Relaxed structures from a DFT study of the reaction CH3* + H* → CH4(g) (recombinative desorption) at two neighbouring top atoms (Ga-CH3 and Ga-H) on otherwise H-covered GaN(0001), strained by −1.5% in its plane

They can include metastable forms and reference structures, such as a clean host or a free molecule. Learned potentials proposed many of the starting structures, and made any amorphous part.

A slab (B3CF9Ga48H20N48), relaxed in r2SCAN+rVV10 with the first 45 atoms held:
129
Lattice="10.84 0 0 -5.42 9.3877 0 0 0 27.5" pbc="T T F"
F 3.035 1.156 6
F 8.321 2.051 6
F -0.517 3.052 6
F -2.385 4.285 6
F 2.901 5.18 6
F 4.903 6.181 6
F 3.035 7.414 6
F -2.519 8.31 6
F -0.517 9.31 6
B 3.613 0 6.457
B -1.807 3.129 6.457
B 3.613 6.258 6.457
H 9.033 0 6.987
H 0.903 1.565 6.987
H 6.323 1.565 6.987
H 3.613 3.129 6.987
H 0.903 4.694 6.987
H 6.323 4.694 6.987
H -1.807 6.258 6.987
H -4.517 7.823 6.987
H 0.903 7.823 6.987
N 3.613 0 7.997
N 9.033 0 7.997
N 0.903 1.565 7.997
N 6.323 1.565 7.997
N -1.807 3.129 7.997
N 3.613 3.129 7.997
N 0.903 4.694 7.997
N 6.323 4.694 7.997
N -1.807 6.258 7.997
N 3.613 6.258 7.997
N -4.517 7.823 7.997
N 0.903 7.823 7.997
Ga 1.807 0 8.642
Ga 7.227 0 8.642
Ga -0.903 1.565 8.642
Ga 4.517 1.565 8.642
Ga 1.807 3.129 8.642
Ga 7.227 3.129 8.642
Ga -0.903 4.694 8.642
Ga 4.517 4.694 8.642
Ga -3.613 6.258 8.642
Ga 1.807 6.258 8.642
Ga -0.903 7.823 8.642
Ga 4.517 7.823 8.642
N 1.803 0 10.585
N 7.226 0 10.57
N -0.9 1.561 10.584
N 4.518 1.569 10.585
N 1.807 3.129 10.571
N 7.222 3.129 10.584
N -0.901 4.697 10.584
N 4.518 4.69 10.585
N -3.614 6.258 10.57
N 1.803 6.258 10.585
N -0.901 7.821 10.584
N 4.518 7.826 10.584
Ga 9.032 0 11.248
Ga 6.323 1.563 11.25
Ga -1.807 3.129 11.247
Ga 6.323 4.695 11.25
Ga -1.808 6.259 11.248
Ga -4.516 7.822 11.249
Ga 0.904 7.824 11.249
Ga 3.614 0.001 11.25
Ga 0.905 1.567 11.251
Ga 3.612 3.129 11.253
Ga 0.905 4.692 11.251
Ga 3.614 6.258 11.25
N 3.614 0.002 13.214
N 0.909 1.573 13.185
N 6.326 1.557 13.184
N -1.808 3.129 13.208
N 3.605 3.129 13.188
N 0.908 4.685 13.186
N 6.326 4.702 13.183
N -1.814 6.26 13.181
N 3.614 6.257 13.213
N -4.513 7.818 13.182
N 0.907 7.828 13.183
N 3.605 9.387 13.181
Ga 1.781 0.001 13.847
Ga 9.949 1.542 13.842
Ga 7.2 3.129 13.842
Ga -0.891 4.717 13.842
Ga 1.781 6.258 13.848
Ga -0.89 7.801 13.846
Ga 4.53 7.846 13.845
Ga 4.53 1.589 13.854
Ga 1.808 3.129 13.907
Ga 4.531 4.67 13.853
Ga -3.613 6.26 13.893
Ga 1.807 9.386 13.893
N 1.776 0.001 15.806
N 9.947 1.536 15.797
N 4.534 1.593 15.815
N 1.807 3.129 15.817
N 7.194 3.129 15.799
N -0.892 4.722 15.798
N 4.535 4.667 15.811
N -3.612 6.262 15.799
N 1.776 6.257 15.806
N -0.887 7.796 15.803
N 4.533 7.85 15.803
N 1.808 9.383 15.799
Ga 3.615 0.001 16.103
Ga 9.032 3.129 16.095
Ga 3.615 6.258 16.102
Ga 6.342 1.541 16.575
Ga 0.907 1.584 16.577
Ga 3.592 3.131 16.617
Ga 0.908 4.674 16.579
Ga 6.341 4.718 16.575
Ga -1.831 6.259 16.578
Ga -4.504 7.802 16.579
Ga 0.916 7.844 16.579
Ga 3.589 9.387 16.578
H 0.852 1.543 18.123
H 6.369 1.55 18.122
H 0.855 4.711 18.124
H 6.363 4.706 18.122
H -1.804 6.26 18.124
H 0.903 7.823 18.126
H 6.321 7.822 18.126
H 3.616 9.385 18.124
C 3.629 3.152 18.576
H 4.65 3.09 18.949
H 3.056 2.319 18.986
H 3.178 4.07 18.96

A slab (B3F9Ga48H16N48), relaxed in r2SCAN+rVV10 with the first 45 atoms held:
124
Lattice="10.84 0 0 -5.42 9.3877 0 0 0 27.5" pbc="T T F"
F 3.035 1.156 6
F 8.321 2.051 6
F -0.517 3.052 6
F -2.385 4.285 6
F 2.901 5.18 6
F 4.903 6.181 6
F 3.035 7.414 6
F -2.519 8.31 6
F -0.517 9.31 6
B 3.613 0 6.457
B -1.807 3.129 6.457
B 3.613 6.258 6.457
H 9.033 0 6.987
H 0.903 1.565 6.987
H 6.323 1.565 6.987
H 3.613 3.129 6.987
H 0.903 4.694 6.987
H 6.323 4.694 6.987
H -1.807 6.258 6.987
H -4.517 7.823 6.987
H 0.903 7.823 6.987
N 3.613 0 7.997
N 9.033 0 7.997
N 0.903 1.565 7.997
N 6.323 1.565 7.997
N -1.807 3.129 7.997
N 3.613 3.129 7.997
N 0.903 4.694 7.997
N 6.323 4.694 7.997
N -1.807 6.258 7.997
N 3.613 6.258 7.997
N -4.517 7.823 7.997
N 0.903 7.823 7.997
Ga 1.807 0 8.642
Ga 7.227 0 8.642
Ga -0.903 1.565 8.642
Ga 4.517 1.565 8.642
Ga 1.807 3.129 8.642
Ga 7.227 3.129 8.642
Ga -0.903 4.694 8.642
Ga 4.517 4.694 8.642
Ga -3.613 6.258 8.642
Ga 1.807 6.258 8.642
Ga -0.903 7.823 8.642
Ga 4.517 7.823 8.642
N 7.229 0.001 10.573
N 4.521 1.568 10.587
N 9.936 1.561 10.581
N 1.806 3.13 10.572
N 7.227 3.129 10.588
N -0.909 4.697 10.583
N 4.521 4.691 10.589
N -3.613 6.256 10.571
N 1.804 6.264 10.583
N -0.9 7.817 10.583
N 4.516 7.828 10.585
N -3.618 9.385 10.58
Ga 0.898 1.56 11.243
Ga 3.613 3.128 11.248
Ga 0.896 4.701 11.235
Ga 3.613 6.261 11.248
Ga 6.322 7.818 11.248
Ga -1.808 9.383 11.242
Ga 9.034 0.004 11.26
Ga 6.33 1.564 11.251
Ga -1.802 3.125 11.261
Ga 6.329 4.694 11.254
Ga -1.809 6.26 11.256
Ga 0.903 7.829 11.256
N 9.033 0.006 13.196
N 0.902 1.562 13.168
N 6.339 1.559 13.188
N -1.796 3.121 13.226
N 3.607 3.124 13.197
N 0.89 4.708 13.16
N 6.333 4.695 13.196
N -1.817 6.265 13.192
N 3.611 6.257 13.217
N 0.904 7.84 13.191
N 6.324 7.808 13.174
N -1.809 9.381 13.197
Ga 4.538 1.557 13.812
Ga 1.767 3.137 13.839
Ga 4.535 4.68 13.829
Ga 1.773 6.264 13.844
Ga 4.534 7.849 13.849
Ga 7.238 0.001 13.91
Ga -0.87 1.536 13.904
Ga 7.216 3.126 13.865
Ga -0.899 4.72 13.855
Ga -3.614 6.264 13.906
Ga -0.895 7.808 13.866
Ga -3.642 9.383 13.852
N 1.752 3.175 15.746
N 7.238 0.008 15.819
N 4.549 1.562 15.804
N 7.217 3.129 15.824
N -0.896 4.73 15.811
N 7.219 6.246 15.813
N 1.768 6.277 15.798
N -0.889 7.811 15.825
N 4.531 7.84 15.802
N -3.656 9.365 15.776
N -0.838 1.53 15.869
N 4.53 4.661 15.85
Ga -1.769 3.111 16.137
Ga 3.598 6.27 16.109
Ga 3.536 3.086 16.241
Ga -1.848 9.38 16.177
Ga 9.036 0.004 16.602
Ga 6.365 1.547 16.595
Ga 0.9 4.699 16.578
Ga 6.363 4.706 16.606
Ga -1.835 6.265 16.588
Ga -4.507 7.809 16.579
Ga 0.916 7.858 16.592
Ga 1.037 1.579 16.86
H 6.282 1.586 18.14
H 0.935 4.757 18.122
H -1.815 6.258 18.136
H 0.911 7.822 18.138
H 6.3 7.782 18.125
H 3.588 9.317 18.148
H 6.306 4.667 18.152

A slab (B3F9Ga48H16N48), relaxed in r2SCAN+rVV10 with the first 45 atoms held:
124
Lattice="10.84 0 0 -5.42 9.3877 0 0 0 27.5" pbc="T T F"
F 3.035 1.156 6
F 8.321 2.051 6
F -0.517 3.052 6
F -2.385 4.285 6
F 2.901 5.18 6
F 4.903 6.181 6
F 3.035 7.414 6
F -2.519 8.31 6
F -0.517 9.31 6
B 3.613 0 6.457
B -1.807 3.129 6.457
B 3.613 6.258 6.457
H 9.033 0 6.987
H 0.903 1.565 6.987
H 6.323 1.565 6.987
H 3.613 3.129 6.987
H 0.903 4.694 6.987
H 6.323 4.694 6.987
H -1.807 6.258 6.987
H -4.517 7.823 6.987
H 0.903 7.823 6.987
N 3.613 0 7.997
N 9.033 0 7.997
N 0.903 1.565 7.997
N 6.323 1.565 7.997
N -1.807 3.129 7.997
N 3.613 3.129 7.997
N 0.903 4.694 7.997
N 6.323 4.694 7.997
N -1.807 6.258 7.997
N 3.613 6.258 7.997
N -4.517 7.823 7.997
N 0.903 7.823 7.997
Ga 1.807 0 8.642
Ga 7.227 0 8.642
Ga -0.903 1.565 8.642
Ga 4.517 1.565 8.642
Ga 1.807 3.129 8.642
Ga 7.227 3.129 8.642
Ga -0.903 4.694 8.642
Ga 4.517 4.694 8.642
Ga -3.613 6.258 8.642
Ga 1.807 6.258 8.642
Ga -0.903 7.823 8.642
Ga 4.517 7.823 8.642
N 7.232 0.001 10.574
N 4.523 1.566 10.582
N 9.935 1.56 10.583
N 1.806 3.131 10.569
N 7.225 3.132 10.591
N -0.913 4.696 10.582
N 4.522 4.694 10.584
N 1.809 6.267 10.581
N 7.223 6.255 10.574
N -0.899 7.816 10.583
N 4.515 7.827 10.591
N -3.617 9.383 10.582
Ga 0.9 1.561 11.237
Ga 3.619 3.131 11.237
Ga 0.896 4.707 11.224
Ga -1.805 9.384 11.242
Ga 9.035 0.002 11.266
Ga 6.329 1.564 11.252
Ga -1.805 3.125 11.26
Ga 6.322 4.693 11.265
Ga -1.813 6.26 11.254
Ga 3.616 6.255 11.259
Ga 0.905 7.829 11.254
Ga 6.321 7.817 11.252
N 0.887 4.722 13.143
N 9.038 0.005 13.21
N 0.907 1.564 13.167
N 6.337 1.559 13.184
N -1.796 3.118 13.231
N 3.612 3.126 13.168
N 6.317 4.693 13.21
N 3.618 6.244 13.231
N -1.825 6.265 13.19
N 0.908 7.843 13.19
N 6.321 7.808 13.184
N -1.804 9.383 13.198
Ga 4.532 1.578 13.828
Ga 1.79 3.157 13.8
Ga -0.896 4.723 13.843
Ga 1.778 6.267 13.843
Ga -3.633 9.381 13.829
Ga 7.233 0.006 13.911
Ga -0.864 1.539 13.889
Ga 7.208 3.125 13.863
Ga 4.519 4.648 13.888
Ga 7.218 6.256 13.911
Ga -0.892 7.805 13.857
Ga 4.53 7.837 13.863
N 1.756 3.216 15.678
N 7.249 0.013 15.822
N 4.548 1.574 15.778
N 7.218 3.124 15.821
N -0.908 4.736 15.797
N 7.204 6.246 15.822
N 1.772 6.283 15.796
N -0.889 7.798 15.817
N 4.526 7.828 15.821
N -3.638 9.366 15.777
N -0.813 1.539 15.898
N 4.494 4.604 15.898
Ga 3.612 0 16.145
Ga -1.779 3.124 16.126
Ga 3.604 6.233 16.125
Ga 0.894 4.709 16.547
Ga 6.339 1.55 16.585
Ga 1.084 1.631 16.58
Ga 3.466 3.008 16.569
Ga 6.332 4.691 16.612
Ga -1.845 6.262 16.587
Ga 6.329 7.802 16.585
Ga 0.919 7.858 16.587
Ga 3.612 9.38 16.612
H 6.287 1.58 18.132
H 0.894 4.713 18.094
H -1.813 6.256 18.134
H 0.908 7.828 18.133
H -4.513 7.861 18.132
H 6.352 4.671 18.161
H 3.618 9.349 18.16

A slab (B3F9Ga48H16N48), relaxed in r2SCAN+rVV10 with the first 45 atoms held:
124
Lattice="10.84 0 0 -5.42 9.3877 0 0 0 27.5" pbc="T T F"
F 3.035 1.156 6
F 8.321 2.051 6
F -0.517 3.052 6
F -2.385 4.285 6
F 2.901 5.18 6
F 4.903 6.181 6
F 3.035 7.414 6
F -2.519 8.31 6
F -0.517 9.31 6
B 3.613 0 6.457
B -1.807 3.129 6.457
B 3.613 6.258 6.457
H 9.033 0 6.987
H 0.903 1.565 6.987
H 6.323 1.565 6.987
H 3.613 3.129 6.987
H 0.903 4.694 6.987
H 6.323 4.694 6.987
H -1.807 6.258 6.987
H -4.517 7.823 6.987
H 0.903 7.823 6.987
N 3.613 0 7.997
N 9.033 0 7.997
N 0.903 1.565 7.997
N 6.323 1.565 7.997
N -1.807 3.129 7.997
N 3.613 3.129 7.997
N 0.903 4.694 7.997
N 6.323 4.694 7.997
N -1.807 6.258 7.997
N 3.613 6.258 7.997
N -4.517 7.823 7.997
N 0.903 7.823 7.997
Ga 1.807 0 8.642
Ga 7.227 0 8.642
Ga -0.903 1.565 8.642
Ga 4.517 1.565 8.642
Ga 1.807 3.129 8.642
Ga 7.227 3.129 8.642
Ga -0.903 4.694 8.642
Ga 4.517 4.694 8.642
Ga -3.613 6.258 8.642
Ga 1.807 6.258 8.642
Ga -0.903 7.823 8.642
Ga 4.517 7.823 8.642
N 7.228 0 10.571
N 4.52 1.567 10.584
N 9.937 1.561 10.584
N 1.806 3.13 10.57
N 7.224 3.13 10.586
N -0.905 4.697 10.583
N 4.52 4.692 10.584
N 1.805 6.261 10.583
N 7.226 6.257 10.571
N -0.9 7.819 10.584
N 4.517 7.826 10.586
N -3.617 9.386 10.584
Ga 0.903 1.564 11.246
Ga 3.614 3.13 11.246
Ga 0.901 4.697 11.242
Ga -1.806 9.386 11.246
Ga 9.032 0 11.255
Ga 6.326 1.563 11.251
Ga -1.806 3.128 11.252
Ga 6.324 4.695 11.255
Ga -1.81 6.259 11.252
Ga 3.614 6.258 11.252
Ga 0.904 7.826 11.253
Ga 6.323 7.82 11.251
N 9.028 0 13.191
N 0.907 1.569 13.18
N 6.331 1.558 13.184
N -1.803 3.127 13.217
N 3.608 3.128 13.18
N 0.901 4.698 13.171
N 6.326 4.698 13.191
N -1.818 6.261 13.187
N 3.614 6.254 13.217
N 0.907 7.834 13.187
N 6.325 7.813 13.184
N -1.806 9.386 13.207
Ga 4.531 1.584 13.841
Ga -0.892 4.719 13.848
Ga 1.779 6.261 13.848
Ga -3.637 9.385 13.841
Ga 7.229 0.002 13.904
Ga -0.885 1.54 13.858
Ga 1.801 3.139 13.867
Ga 7.204 3.128 13.854
Ga 4.528 4.665 13.858
Ga 7.224 6.258 13.904
Ga -0.891 7.802 13.853
Ga 4.529 7.842 13.854
N 7.233 0.003 15.812
N -0.873 1.534 15.831
N 4.541 1.582 15.8
N 7.204 3.128 15.811
N 1.789 3.16 15.771
N -0.894 4.727 15.804
N 4.528 4.652 15.831
N 1.773 6.266 15.804
N 7.221 6.254 15.812
N -0.888 7.796 15.811
N 4.529 7.842 15.811
N -3.641 9.375 15.8
Ga 3.613 0 16.122
Ga -1.797 3.128 16.113
Ga 3.609 6.249 16.113
Ga 6.341 1.546 16.586
Ga 0.961 1.596 16.593
Ga 3.558 3.095 16.592
Ga 0.907 4.687 16.58
Ga 6.338 4.707 16.594
Ga -1.835 6.26 16.586
Ga 0.916 7.848 16.586
Ga 6.33 7.799 16.586
Ga 3.595 9.382 16.594
H 6.324 1.57 18.133
H 0.887 4.721 18.126
H 6.337 4.683 18.142
H -1.807 6.259 18.132
H 0.902 7.824 18.132
H 6.319 7.824 18.133
H 3.616 9.371 18.142
